Relaxed crystal structures

Ba2HOI (Cmme), relaxed in r2SCAN+rVV10:
{"group": "Cmme", "cell": {"a": 6.316, "b": 14.154, "c": 6.271}, "sites": [["Ba", "8m", 0, 0.0912, 0.2244], ["O", "4a", 0.25, 0, 0], ["H", "4b", 0.25, 0, 0.5], ["I", "4g", 0, 0.25, 0.7439]]}

BaHI (P4/nmm), relaxed in r2SCAN+rVV10:
{"group": "P4/nmm", "origin": 2, "cell": {"a": 4.713, "c": 7.691}, "sites": [["Ba", "2c", 0.25, 0.25, 0.1731], ["H", "2a", 0.75, 0.25, 0], ["I", "2c", 0.25, 0.25, 0.6592]]}

TlBaI3 (Cmcm), relaxed in r2SCAN+rVV10:
{"group": "Cmcm", "cell": {"a": 4.874, "b": 15.429, "c": 12.171}, "sites": [["Ba", "4a", 0, 0, 0], ["Tl", "4c", 0, 0.2454, 0.25], ["I", "4c", 0, 0.9034, 0.25], ["I", "8f", 0, 0.647, 0.4336]]}

TlBaI3 (Pnma), relaxed in r2SCAN+rVV10:
{"group": "Pnma", "cell": {"a": 9.068, "b": 5.052, "c": 18.728}, "sites": [["Ba", "4c", 0.7582, 0.25, 0.5456], ["Tl", "4c", 0.1053, 0.25, 0.2123], ["I", "4c", 0.0071, 0.25, 0.3978], ["I", "4c", 0.8695, 0.25, 0.9353], ["I", "4c", 0.1738, 0.25, 0.7754]]}

BaSnI4 (P2/c), relaxed in r2SCAN+rVV10:
{"group": "P2/c", "cell": {"a": 7.876, "b": 8.136, "c": 8.37, "beta": 102.13}, "sites": [["Sn", "2e", 0, 0.166, 0.25], ["Ba", "2f", 0.5, 0.7391, 0.25], ["I", "4g", 0.2635, 0.0733, 1.0219], ["I", "4g", 0.2417, 0.4378, 0.4071]]}

TlBa2I5 (I4/mcm), relaxed in r2SCAN+rVV10:
{"group": "I4/mcm", "cell": {"a": 9.416, "c": 14.986}, "sites": [["Tl", "4a", 0, 0, 0.25], ["Ba", "8h", 0.1533, 0.6533, 0], ["I", "4c", 0, 0, 0], ["I", "16l", 0.1505, 0.6505, 0.3548]]}

BaGeI4 (P2/c), relaxed in r2SCAN+rVV10:
{"group": "P2/c", "cell": {"a": 7.57, "b": 8.002, "c": 8.303, "beta": 101.95}, "sites": [["Ge", "2e", 0, 0.1683, 0.25], ["Ba", "2f", 0.5, 0.7476, 0.25], ["I", "4g", 0.2513, 0.0824, 0.0212], ["I", "4g", 0.2348, 0.4237, 0.402]]}

Ba2SnI6 (P31m), relaxed in r2SCAN+rVV10:
{"group": "P31m", "cell": {"a": 9.138, "c": 4.897}, "sites": [["Sn", "1a", 0, 0, 0.38], ["Ba", "2b", "1/3", "2/3", -0.0063], ["I", "3c", 0.2475, 0, -0.0285], ["I", "3c", 0.5883, 0, 0.4865]]}

Ba2GeI6 (P31m), relaxed in r2SCAN+rVV10:
{"group": "P31m", "cell": {"a": 9.153, "c": 4.84}, "sites": [["Ge", "1a", 0, 0, 0.315], ["Ba", "2b", "1/3", "2/3", 0.0143], ["I", "3c", 0.2418, 0, -0.0244], ["I", "3c", 0.5806, 0, 0.5045]]}

Tl2Ba3I8 (C2), relaxed in r2SCAN+rVV10:
{"group": "I2", "cell": {"a": 10.346, "b": 10.458, "c": 10.347, "beta": 88.56}, "sites": [["Ba", "2a", 0, 0.375, 0], ["Ba", "4c", 0.1234, -0.0141, 0.241], ["Tl", "4c", 0.7449, 0.2501, 0.3755], ["I", "4c", 0.8217, 0.0805, 0.0753], ["I", "4c", 0.1771, 0.9382, 0.569], ["I", "4c", 0.0777, 0.3054, 0.316], ["I", "4c", 0.9314, 0.661, 0.8149]]}

Ba3In2I8 (C2), relaxed in r2SCAN+rVV10:
{"group": "I2", "cell": {"a": 10.311, "b": 10.475, "c": 10.325, "beta": 88.11}, "sites": [["Ba", "2a", 0, 0.375, 0], ["Ba", "4c", 0.1242, -0.0148, 0.2371], ["In", "4c", 0.7447, 0.2451, 0.3749], ["I", "4c", 0.8205, 0.0856, 0.0781], ["I", "4c", 0.1769, 0.9444, 0.5672], ["I", "4c", 0.079, 0.3032, 0.3158], ["I", "4c", 0.9359, 0.66, 0.8122]]}

Tl2Ba3I8 (C2), relaxed in r2SCAN:
{"group": "I2", "cell": {"a": 10.512, "b": 10.556, "c": 10.507, "beta": 88.53}, "sites": [["Ba", "2a", 0, 0.375, 0], ["Ba", "4c", 0.1244, -0.0144, 0.2406], ["Tl", "4c", 0.7445, 0.2477, 0.3721], ["I", "4c", 0.8252, 0.0778, 0.0755], ["I", "4c", 0.1783, 0.9386, 0.5662], ["I", "4c", 0.0778, 0.3042, 0.3122], ["I", "4c", 0.9308, 0.6627, 0.8179]]}

Tl2Ba3I8 (Pnma), relaxed in r2SCAN+rVV10:
{"group": "Pnma", "cell": {"a": 8.927, "b": 5.164, "c": 48.177}, "sites": [["Ba", "4c", 0.2605, 0.25, 0.9822], ["Ba", "4c", 0.229, 0.75, 0.1717], ["Ba", "4c", 0.742, 0.25, 0.2164], ["Tl", "4c", 0.1103, 0.25, 0.0812], ["Tl", "4c", 0.6189, 0.25, 0.1138], ["I", "4c", 0.5088, 0.25, 0.0401], ["I", "4c", 0.8671, 0.25, 0.9758], ["I", "4c", 0.8287, 0.75, 0.0874], ["I", "4c", 0.3344, 0.75, 0.1043], ["I", "4c", -0.0121, 0.25, 0.1538], ["I", "4c", 0.6298, 0.75, 0.1717], ["I", "4c", 0.0044, 0.75, 0.2315], ["I", "4c", 0.3492, 0.25, 0.2129]]}

Tl2Ba3I8 (P1), relaxed in r2SCAN+rVV10:
{"group": "P1", "cell": {"a": 8.9, "b": 9.006, "c": 9.061, "alpha": 110.08, "beta": 108.86, "gamma": 109.25}, "sites": [["Ba", "1a", 0.25, 0.625, 0.375], ["Ba", "1a", 0.7501, 0.8725, 0.1071], ["Ba", "1a", 0.8927, 0.1366, 0.7482], ["Tl", "1a", 0.39, 0.2599, 0.621], ["Tl", "1a", 0.6296, 0.3684, 0.2428], ["I", "1a", 0.1486, 0.1463, 0.1359], ["I", "1a", 0.5128, -0.0068, 0.3549], ["I", "1a", 0.0079, 0.353, 0.5013], ["I", "1a", 0.3672, 0.4945, 0.0002], ["I", "1a", 0.6539, 0.6567, 0.6355], ["I", "1a", 0.5109, 0.007, 0.844], ["I", "1a", 0.8774, 0.5171, -0.0084], ["I", "1a", 0.0081, 0.8642, 0.4819]]}
